Relaxed structures: 6H SiC(0001)B on I4/m Ba2CaWO6(101)

8 cells of SiC(0001)B on 2 of Ba2CaWO6(101), with [11-20] along [1-1-1]; the film is strained by −3.6% and −3.6% in the plane and +0.8% along its normal. The learned potential PET-MAD placed the film on the substrate, for up to three pairs of terminations. DFT then relaxed up to 6 Å on each side of the interface, with the rest of the substrate held and the rest of the film rigid, and the same atoms of each slab alone.

The interface (16 Ba, 72 C, 8 Ca, 48 O, 72 Si and 8 W atoms), relaxed in r2SCAN+rVV10:
224
Lattice="2.9624 5.1322 0 -8.8871 5.1322 0 0 0 56" pbc="T T F"
Ca -2.919 1.754 7.257
O -1.496 3.023 8.181
O 1.183 2.422 8.341
O 0.345 5.072 8.294
O -1.655 7.59 8.306
O -5.774 4.977 8.41
Ba -8.71 5.051 8.409
Ba -3.119 5.246 8.525
O -4.398 7.852 8.471
W 0.031 3.427 9.341
W -5.933 3.435 9.401
O -0.244 1.865 10.462
O -4.449 4.07 10.544
O 1.444 4.055 10.497
O -1.266 4.375 10.496
O -7.19 4.331 10.591
Ba -5.905 6.843 10.569
O -3.021 6.987 10.592
Ba -0.035 6.853 10.732
Ca -0.007 0.009 11.862
Ca -2.955 5.131 11.881
Ba -5.925 3.426 13.069
Ba 0 3.426 13.069
O -4.605 6.041 13.139
O 1.32 6.041 13.139
O -2.962 3.284 13.17
O -7.321 6.085 13.201
O -1.396 6.085 13.201
O -5.925 8.416 13.17
W -2.962 1.715 14.279
W -5.925 6.847 14.279
O -4.282 2.521 15.419
O -1.566 2.477 15.356
O -5.925 5.278 15.388
O 0 5.278 15.388
O -4.529 7.609 15.356
O -7.245 7.653 15.419
Ba 0 0.004 15.488
Ba -2.962 5.136 15.488
Ca -5.925 3.425 16.698
Ca 0 3.425 16.698
Ba -2.962 1.714 17.907
Ba -5.925 6.846 17.907
O 0 1.571 18.008
O -1.643 4.329 17.977
O -4.359 4.373 18.039
O 1.566 4.373 18.039
O -2.962 6.704 18.008
O -4.605 9.461 17.977
W 0 0.002 19.117
W -2.962 5.135 19.117
O -2.962 3.566 20.226
O -7.491 5.896 20.195
O -1.566 5.896 20.195
O -5.925 8.698 20.226
O -1.32 0.808 20.257
Ba -5.925 3.424 20.326
Ba 0 3.424 20.326
O -4.282 5.941 20.257
Ca -2.925 1.703 21.537
Ca -5.95 6.865 21.567
O -0.1 4.837 22.623
O -1.787 7.734 22.611
Ba -2.962 5.1 22.686
Ba 0.022 0.054 22.829
O 1.204 2.437 22.89
O -5.99 5.05 23.002
O -4.517 7.996 22.98
O -1.444 2.427 23.108
W -0.028 3.525 23.915
W -2.872 8.486 23.898
O 1.395 4.211 24.843
O -3.064 6.896 24.846
O -4.404 4.007 24.873
O -1.345 4.349 24.928
Ba -5.943 7.014 25.154
O 0.033 1.883 25.424
O -7.152 4.233 25.438
Ba 0.076 6.752 25.493
Ca -2.993 5.129 26.229
Si 0.053 1.853 27.041
Si -7.167 4.214 27.058
C -7.328 5.994 27.923
C -1.345 6.03 28.049
C -1.255 0.966 28.075
C 0.196 3.361 28.106
C -5.84 3.54 28.135
C -2.799 3.493 28.129
C -5.646 8.634 28.096
C -4.263 6.056 28.173
Si -4.278 2.611 28.649
Si 0.14 5.177 28.589
Si -7.134 7.767 28.733
Si -5.661 5.217 28.827
Si -2.77 5.183 28.841
Si -1.396 2.674 28.854
Si -8.773 5.17 28.865
Si -4.236 7.678 28.885
C -4.287 2.622 30.619
C 0.194 5.172 30.575
C -7.191 7.737 30.621
C -1.303 2.619 30.701
C -8.702 5.189 30.692
C -5.761 5.197 30.683
C -2.779 5.186 30.709
C -4.26 7.752 30.724
Si -2.806 1.753 31.289
Si 0.186 1.777 31.32
Si -7.22 4.327 31.345
Si -4.261 4.313 31.317
Si -1.287 4.34 31.318
Si 1.646 4.329 31.305
Si -5.733 6.894 31.348
Si -2.765 6.896 31.337
C -2.781 1.763 33.205
C 0.182 1.763 33.205
C -7.224 4.329 33.205
C -4.262 4.329 33.205
C -1.299 4.329 33.205
C 1.663 4.329 33.205
C -5.743 6.895 33.205
C -2.781 6.895 33.205
Si -4.262 2.618 33.865
Si -1.3 2.618 33.865
Si -8.706 5.184 33.865
Si -5.743 5.184 33.865
Si -2.781 5.184 33.865
Si 0.182 5.184 33.865
Si -7.224 7.75 33.865
Si -4.262 7.75 33.865
C -4.262 2.618 35.738
C -1.3 2.618 35.738
C -8.706 5.184 35.738
C -5.743 5.184 35.738
C -2.781 5.184 35.738
C 0.182 5.184 35.738
C -7.224 7.75 35.738
C -4.262 7.75 35.738
Si -1.3 0.907 36.397
Si -5.743 3.473 36.397
Si -2.781 3.473 36.397
Si 0.182 3.473 36.397
Si -7.224 6.04 36.397
Si -4.262 6.04 36.397
Si -1.3 6.04 36.397
Si -5.743 8.606 36.397
C -1.3 0.907 38.268
C -5.743 3.473 38.268
C -2.781 3.473 38.268
C 0.181 3.473 38.268
C -7.225 6.04 38.268
C -4.262 6.04 38.268
C -1.3 6.04 38.268
C -5.743 8.606 38.268
Si -2.781 1.763 38.932
Si 0.181 1.763 38.932
Si -7.225 4.329 38.932
Si -4.262 4.329 38.932
Si -1.3 4.329 38.932
Si 1.662 4.329 38.932
Si -5.744 6.895 38.932
Si -2.781 6.895 38.932
C -2.78 1.763 40.809
C 0.182 1.763 40.809
C -7.224 4.329 40.809
C -4.262 4.329 40.809
C -1.299 4.329 40.809
C 1.663 4.329 40.809
C -5.743 6.895 40.809
C -2.78 6.895 40.809
Si -1.299 0.907 41.469
Si -5.743 3.473 41.469
Si -2.781 3.473 41.469
Si 0.182 3.473 41.469
Si -7.224 6.04 41.469
Si -4.262 6.04 41.469
Si -1.299 6.04 41.469
Si -5.743 8.606 41.469
C -1.3 0.907 43.342
C -5.743 3.473 43.342
C -2.781 3.473 43.342
C 0.182 3.473 43.342
C -7.224 6.04 43.342
C -4.262 6.04 43.342
C -1.299 6.04 43.342
C -5.743 8.606 43.342
Si -4.262 2.618 44
Si -1.3 2.618 44
Si -8.706 5.184 44
Si -5.743 5.184 44
Si -2.781 5.184 44
Si 0.182 5.184 44
Si -7.224 7.75 44
Si -4.262 7.75 44
C -4.271 2.624 45.892
C -1.291 2.624 45.891
C -8.705 5.184 45.865
C -5.742 5.175 45.892
C -2.78 5.184 45.865
C 0.182 5.175 45.892
C -7.233 7.756 45.892
C -4.253 7.756 45.891
Si -2.78 1.764 46.463
Si -5.743 6.896 46.463
Si 0.182 1.736 46.559
Si -7.248 4.344 46.561
Si -4.238 4.343 46.561
Si -1.323 4.344 46.561
Si 1.687 4.343 46.561
Si -2.781 6.868 46.559
C 0.183 1.716 48.43
C -7.269 4.358 48.432
C -4.217 4.355 48.433
C -1.345 4.358 48.432
C 1.708 4.355 48.433
C -2.78 6.848 48.43
C -2.779 1.763 48.45
C -5.741 6.895 48.45
Si -4.303 2.644 48.749
Si -1.254 2.647 48.747
Si -5.742 5.135 48.747
Si 0.183 5.135 48.747
Si -7.265 7.776 48.749
Si -4.217 7.779 48.747

The strained slab of 6H SiC(0001)B alone (72 C and 72 Si atoms), relaxed in r2SCAN+rVV10:
144
Lattice="2.9624 5.1322 0 -8.8871 5.1322 0 0 0 35.84" pbc="T T F"
Si -5.747 5.169 6.97
Si 1.653 4.317 7.343
C -1.28 0.8 8.219
C -2.776 3.452 8.247
C 0.269 3.482 8.219
C -5.774 3.592 8.222
C -4.394 5.98 8.221
C -5.826 8.636 8.204
C -7.118 5.96 8.299
C -1.341 6.046 8.266
Si -4.283 2.63 8.729
Si -1.292 2.596 8.652
Si -2.816 5.169 8.728
Si -4.289 7.748 8.691
Si -8.611 5.189 8.945
Si 0.069 5.231 8.93
Si -7.197 7.638 8.945
Si -5.723 5.154 9.193
C -4.285 2.622 10.729
C -1.293 2.595 10.675
C -2.81 5.175 10.729
C -4.283 7.745 10.687
C -8.707 5.17 10.798
C 0.172 5.172 10.788
C -7.228 7.731 10.798
C -5.75 5.17 10.96
Si -2.796 1.775 11.381
Si 0.154 1.76 11.422
Si -4.235 4.295 11.444
Si -1.334 4.308 11.381
Si 1.646 4.32 11.427
Si -2.794 6.884 11.374
Si -7.247 4.282 11.453
Si -5.729 6.91 11.453
C -2.792 1.751 13.306
C 0.171 1.751 13.306
C -7.235 4.317 13.306
C -4.273 4.317 13.306
C -1.311 4.317 13.306
C 1.652 4.317 13.306
C -5.754 6.883 13.306
C -2.792 6.883 13.306
Si -4.273 2.606 13.966
Si -1.311 2.606 13.966
Si -8.717 5.172 13.966
Si -5.754 5.172 13.966
Si -2.792 5.172 13.966
Si 0.17 5.172 13.966
Si -7.236 7.739 13.966
Si -4.273 7.739 13.966
C -4.273 2.606 15.839
C -1.311 2.606 15.839
C -8.717 5.172 15.839
C -5.754 5.172 15.839
C -2.792 5.172 15.839
C 0.17 5.172 15.839
C -7.236 7.738 15.839
C -4.273 7.738 15.839
Si -1.311 0.895 16.498
Si -5.755 3.462 16.498
Si -2.792 3.462 16.498
Si 0.17 3.462 16.498
Si -7.236 6.028 16.498
Si -4.273 6.028 16.498
Si -1.311 6.028 16.498
Si -5.754 8.594 16.498
C -1.311 0.895 18.369
C -5.755 3.462 18.369
C -2.792 3.462 18.369
C 0.17 3.462 18.369
C -7.236 6.028 18.369
C -4.273 6.028 18.369
C -1.311 6.028 18.369
C -5.755 8.594 18.369
Si -2.792 1.751 19.033
Si 0.17 1.751 19.033
Si -7.236 4.317 19.033
Si -4.273 4.317 19.033
Si -1.311 4.317 19.033
Si 1.651 4.317 19.033
Si -5.755 6.883 19.033
Si -2.792 6.883 19.033
C -2.792 1.751 20.91
C 0.171 1.751 20.91
C -7.235 4.317 20.91
C -4.273 4.317 20.91
C -1.311 4.317 20.91
C 1.652 4.317 20.91
C -5.754 6.883 20.91
C -2.792 6.883 20.91
Si -1.311 0.895 21.57
Si -5.754 3.462 21.57
Si -2.792 3.462 21.57
Si 0.171 3.462 21.57
Si -7.235 6.028 21.57
Si -4.273 6.028 21.57
Si -1.311 6.028 21.57
Si -5.754 8.594 21.57
C -1.311 0.895 23.443
C -5.754 3.462 23.443
C -2.792 3.462 23.443
C 0.17 3.462 23.443
C -7.235 6.028 23.443
C -4.273 6.028 23.443
C -1.311 6.028 23.443
C -5.754 8.594 23.443
Si -4.273 2.606 24.102
Si -1.311 2.606 24.102
Si -8.717 5.172 24.102
Si -5.754 5.172 24.102
Si -2.792 5.172 24.102
Si 0.17 5.172 24.102
Si -7.236 7.739 24.102
Si -4.273 7.738 24.102
C -4.282 2.612 25.993
C -1.302 2.612 25.992
C -8.716 5.173 25.966
C -5.753 5.163 25.993
C -2.792 5.173 25.966
C 0.171 5.163 25.993
C -7.244 7.744 25.993
C -4.264 7.744 25.992
Si -2.791 1.752 26.564
Si -5.754 6.884 26.564
Si 0.17 1.724 26.661
Si -7.259 4.332 26.662
Si -4.249 4.331 26.662
Si -1.334 4.332 26.662
Si 1.676 4.331 26.662
Si -2.792 6.856 26.661
C 0.172 1.704 28.531
C -7.281 4.346 28.533
C -4.228 4.343 28.534
C -1.356 4.347 28.533
C 1.697 4.343 28.534
C -2.791 6.836 28.531
C -2.79 1.751 28.551
C -5.752 6.884 28.551
Si -4.314 2.632 28.85
Si -1.266 2.635 28.849
Si -5.753 5.123 28.848
Si 0.172 5.123 28.848
Si -7.277 7.764 28.85
Si -4.228 7.768 28.849

The interface (16 Ba, 72 C, 8 Ca, 48 O, 72 Si and 8 W atoms), relaxed in r2SCAN+rVV10:
224
Lattice="2.9624 5.1322 0 -8.8871 5.1322 0 0 0 56" pbc="T T F"
Ca -2.919 1.754 7.265
O -1.496 3.023 8.189
O 1.183 2.422 8.349
O 0.345 5.072 8.302
O -1.655 7.59 8.314
O -5.774 4.977 8.418
Ba -8.71 5.051 8.417
Ba -3.119 5.246 8.534
O -4.398 7.852 8.479
W 0.031 3.427 9.349
W -5.933 3.435 9.409
O -0.244 1.865 10.47
O 1.444 4.055 10.505
O -1.266 4.375 10.504
O -4.449 4.07 10.552
O -7.19 4.331 10.599
Ba -5.905 6.843 10.578
O -3.021 6.987 10.601
Ba -0.035 6.853 10.74
Ca -0.007 0.009 11.87
Ca -2.955 5.131 11.889
Ba -5.925 3.426 13.077
Ba 0 3.426 13.077
O -4.605 6.041 13.147
O 1.32 6.041 13.147
O -2.962 3.284 13.178
O -7.321 6.085 13.209
O -1.396 6.085 13.209
O -5.925 8.416 13.178
W -2.962 1.715 14.287
W -5.925 6.847 14.287
O -4.282 2.521 15.427
O -1.566 2.477 15.365
O -5.925 5.278 15.396
O 0 5.278 15.396
O -4.529 7.609 15.365
O -7.245 7.653 15.427
Ba 0 0.004 15.496
Ba -2.962 5.136 15.496
Ca -5.925 3.425 16.706
Ca 0 3.425 16.706
Ba -2.962 1.714 17.916
Ba -5.925 6.846 17.916
O 0 1.571 18.016
O -1.643 4.329 17.985
O -4.359 4.373 18.047
O 1.566 4.373 18.047
O -2.962 6.704 18.016
O -4.605 9.461 17.985
W 0 0.002 19.125
W -2.962 5.135 19.125
O -2.962 3.566 20.234
O -7.491 5.896 20.203
O -1.566 5.896 20.203
O -5.925 8.698 20.234
O -1.32 0.808 20.265
Ba -5.925 3.424 20.335
Ba 0 3.424 20.335
O -4.282 5.941 20.265
Ca -2.954 1.71 21.53
Ca -5.919 6.842 21.57
O -1.764 7.813 22.565
Ba -3.065 5.193 22.655
O 1.287 2.625 22.815
O -1.506 2.716 22.991
O -6.06 5.033 23.002
O -0.058 5.07 22.972
O -4.463 7.885 23.025
Ba -5.763 10.17 23.192
W -0.024 3.432 23.774
W -2.815 8.462 23.949
O -4.342 4.109 24.811
O -2.821 6.833 24.824
O 0.133 1.934 25.261
O 1.377 4.03 25.253
O -7.083 4.112 25.432
O -1.049 4.055 25.418
Ba -5.781 6.771 25.49
Ba -2.746 1.59 25.784
Si 0.227 3.299 26.283
Ca -2.892 5.087 26.284
Si -7.138 4.136 27.108
C -7.169 5.781 28.034
C -5.616 8.47 28.032
C -1.299 0.762 28.085
C -2.764 3.341 28.092
C 0.234 3.298 28.056
C -5.793 3.358 28.114
C -1.304 5.873 28.091
C -4.226 5.874 28.155
Si -7.13 7.551 28.625
Si -1.323 2.444 28.725
Si -4.25 2.465 28.662
Si 0.194 5.074 28.724
Si -8.764 5.073 28.76
Si -5.639 5.041 28.854
Si -2.738 5.015 28.853
Si -4.211 7.514 28.853
C -4.248 2.465 30.62
C -1.266 2.463 30.637
C -8.679 5.024 30.644
C 0.206 5.016 30.637
C -7.182 7.581 30.559
C -5.714 5.024 30.702
C -2.755 5.024 30.707
C -4.234 7.589 30.702
Si -1.279 0.75 31.288
Si -5.705 3.307 31.315
Si -2.758 3.303 31.293
Si 0.214 3.31 31.273
Si -7.202 5.884 31.291
Si -4.231 5.877 31.334
Si -1.266 5.888 31.293
Si -5.723 8.447 31.291
C -1.272 0.747 33.181
C -5.715 3.313 33.181
C -2.753 3.313 33.181
C 0.209 3.313 33.181
C -7.197 5.879 33.181
C -4.234 5.879 33.181
C -1.272 5.879 33.181
C -5.715 8.445 33.181
Si -2.753 1.602 33.839
Si 0.209 1.602 33.839
Si -7.197 4.168 33.839
Si -4.234 4.168 33.839
Si -1.272 4.168 33.839
Si 1.69 4.168 33.839
Si -5.715 6.734 33.839
Si -2.753 6.734 33.839
C -2.753 1.602 35.711
C 0.209 1.602 35.711
C -7.197 4.168 35.711
C -4.234 4.168 35.711
C -1.272 4.168 35.711
C 1.69 4.168 35.711
C -5.715 6.735 35.711
C -2.753 6.734 35.711
Si -4.234 2.458 36.374
Si -1.272 2.458 36.374
Si -8.678 5.024 36.374
Si -5.716 5.024 36.374
Si -2.753 5.024 36.374
Si 0.209 5.024 36.374
Si -7.197 7.59 36.374
Si -4.234 7.59 36.374
C -4.234 2.458 38.252
C -1.271 2.458 38.252
C -8.677 5.024 38.252
C -5.715 5.024 38.252
C -2.753 5.024 38.252
C 0.21 5.024 38.252
C -7.196 7.59 38.252
C -4.234 7.59 38.252
Si -2.753 1.602 38.912
Si 0.21 1.602 38.912
Si -7.196 4.168 38.912
Si -4.234 4.168 38.912
Si -1.272 4.168 38.912
Si 1.691 4.168 38.912
Si -5.715 6.734 38.912
Si -2.753 6.734 38.912
C -2.753 1.602 40.785
C 0.21 1.602 40.785
C -7.196 4.168 40.785
C -4.234 4.168 40.785
C -1.272 4.168 40.785
C 1.691 4.168 40.785
C -5.715 6.735 40.785
C -2.753 6.734 40.785
Si -1.272 0.747 41.443
Si -5.715 3.313 41.443
Si -2.753 3.313 41.443
Si 0.209 3.313 41.443
Si -7.196 5.879 41.443
Si -4.234 5.879 41.443
Si -1.272 5.879 41.443
Si -5.715 8.445 41.443
C -1.272 0.747 43.315
C -5.716 3.313 43.315
C -2.753 3.313 43.315
C 0.209 3.313 43.315
C -7.197 5.879 43.315
C -4.234 5.879 43.315
C -1.272 5.879 43.315
C -5.716 8.445 43.315
Si -4.234 2.458 43.978
Si -1.272 2.458 43.978
Si -8.678 5.024 43.978
Si -5.716 5.024 43.978
Si -2.753 5.024 43.978
Si 0.209 5.024 43.978
Si -7.197 7.59 43.978
Si -4.234 7.59 43.978
C -4.239 2.454 45.864
C -1.268 2.454 45.864
C -8.678 5.029 45.865
C -5.716 5.024 45.866
C -2.753 5.029 45.865
C 0.208 5.024 45.866
C -7.202 7.587 45.864
C -4.23 7.587 45.864
Si -1.264 0.752 46.538
Si -5.716 3.302 46.537
Si -2.754 3.313 46.453
Si 0.208 3.302 46.537
Si -7.207 5.885 46.539
Si -4.226 5.884 46.538
Si -1.282 5.885 46.539
Si -5.716 8.445 46.453
C -1.237 0.766 48.417
C -2.757 3.309 48.429
C 0.205 3.269 48.416
C -7.242 5.901 48.42
C -4.2 5.898 48.417
C -1.317 5.901 48.42
C -5.72 8.441 48.429
C -2.758 8.401 48.416
Si -7.165 4.189 48.741
Si -4.274 4.187 48.741
Si -1.24 4.189 48.741
Si 1.651 4.187 48.741
Si -5.719 6.689 48.741
Si 0.206 6.689 48.741

The strained slab of 6H SiC(0001)B alone (72 C and 72 Si atoms), relaxed in r2SCAN+rVV10:
144
Lattice="2.9624 5.1322 0 -8.8871 5.1322 0 0 0 35.84" pbc="T T F"
Si -7.218 4.184 7.194
Si -1.293 4.184 7.194
C -1.293 0.763 8.115
C -5.811 3.372 8.085
C -2.7 3.372 8.085
C 0.114 3.372 8.085
C -7.218 5.809 8.085
C -1.293 5.809 8.085
C -4.255 5.895 8.115
C -5.662 8.504 8.085
Si -4.255 2.473 8.496
Si -7.218 7.606 8.496
Si -1.293 2.366 8.815
Si -8.791 5.093 8.815
Si -5.644 5.093 8.815
Si -2.867 5.093 8.815
Si 0.281 5.093 8.815
Si -4.255 7.499 8.815
C -4.255 2.474 10.516
C -7.218 7.606 10.515
C -1.293 2.478 10.676
C -8.695 5.037 10.676
C -5.741 5.037 10.676
C -2.77 5.037 10.676
C 0.184 5.037 10.676
C -4.256 7.61 10.676
Si -1.293 0.763 11.309
Si -5.722 3.32 11.271
Si -2.789 3.32 11.272
Si 0.203 3.32 11.271
Si -7.218 5.913 11.271
Si -4.255 5.895 11.309
Si -1.293 5.913 11.271
Si -5.752 8.452 11.271
C -1.293 0.763 13.161
C -5.737 3.329 13.161
C -2.774 3.329 13.161
C 0.188 3.329 13.161
C -7.218 5.895 13.161
C -4.255 5.895 13.161
C -1.293 5.895 13.161
C -5.737 8.461 13.161
Si -2.774 1.619 13.82
Si 0.188 1.619 13.82
Si -7.218 4.185 13.82
Si -4.256 4.185 13.82
Si -1.293 4.185 13.82
Si 1.669 4.185 13.82
Si -5.737 6.751 13.82
Si -2.774 6.751 13.82
C -2.775 1.619 15.692
C 0.188 1.619 15.692
C -7.218 4.185 15.692
C -4.256 4.185 15.692
C -1.293 4.185 15.692
C 1.669 4.185 15.692
C -5.737 6.751 15.692
C -2.775 6.751 15.692
Si -4.256 2.474 16.355
Si -1.293 2.474 16.355
Si -8.699 5.04 16.355
Si -5.737 5.04 16.355
Si -2.775 5.04 16.355
Si 0.188 5.04 16.355
Si -7.218 7.606 16.355
Si -4.256 7.606 16.355
C -4.255 2.474 18.233
C -1.293 2.474 18.233
C -8.699 5.04 18.233
C -5.736 5.04 18.233
C -2.774 5.04 18.233
C 0.188 5.04 18.233
C -7.218 7.606 18.233
C -4.255 7.606 18.233
Si -2.774 1.619 18.892
Si 0.188 1.619 18.892
Si -7.218 4.185 18.892
Si -4.255 4.185 18.892
Si -1.293 4.185 18.892
Si 1.669 4.185 18.892
Si -5.737 6.751 18.892
Si -2.774 6.751 18.892
C -2.774 1.619 20.765
C 0.188 1.619 20.765
C -7.218 4.185 20.765
C -4.255 4.185 20.765
C -1.293 4.185 20.765
C 1.669 4.185 20.765
C -5.737 6.751 20.765
C -2.774 6.751 20.765
Si -1.293 0.763 21.424
Si -5.737 3.33 21.424
Si -2.774 3.329 21.424
Si 0.188 3.329 21.424
Si -7.218 5.896 21.424
Si -4.255 5.896 21.424
Si -1.293 5.896 21.424
Si -5.737 8.462 21.424
C -1.294 0.763 23.296
C -5.737 3.329 23.296
C -2.775 3.329 23.296
C 0.188 3.329 23.296
C -7.218 5.896 23.296
C -4.256 5.896 23.296
C -1.294 5.896 23.296
C -5.737 8.462 23.296
Si -4.256 2.474 23.959
Si -1.294 2.474 23.959
Si -8.699 5.04 23.959
Si -5.737 5.04 23.959
Si -2.775 5.04 23.959
Si 0.188 5.04 23.959
Si -7.218 7.606 23.959
Si -4.256 7.606 23.959
C -4.261 2.471 25.845
C -1.289 2.471 25.845
C -8.699 5.045 25.845
C -5.738 5.04 25.847
C -2.775 5.045 25.845
C 0.187 5.04 25.847
C -7.223 7.603 25.845
C -4.252 7.603 25.845
Si -2.776 3.329 26.434
Si -5.738 8.461 26.434
Si -1.285 0.768 26.519
Si -5.738 3.318 26.517
Si 0.187 3.318 26.517
Si -7.228 5.902 26.52
Si -4.248 5.9 26.519
Si -1.304 5.902 26.52
C -1.259 0.782 28.398
C -2.779 3.325 28.41
C 0.183 3.285 28.397
C -7.263 5.918 28.401
C -4.221 5.914 28.398
C -1.338 5.918 28.401
C -2.779 8.417 28.397
C -5.741 8.457 28.41
Si -7.186 4.205 28.721
Si -4.295 4.203 28.721
Si -1.261 4.205 28.721
Si 1.629 4.203 28.721
Si -5.74 6.705 28.722
Si 0.185 6.705 28.722
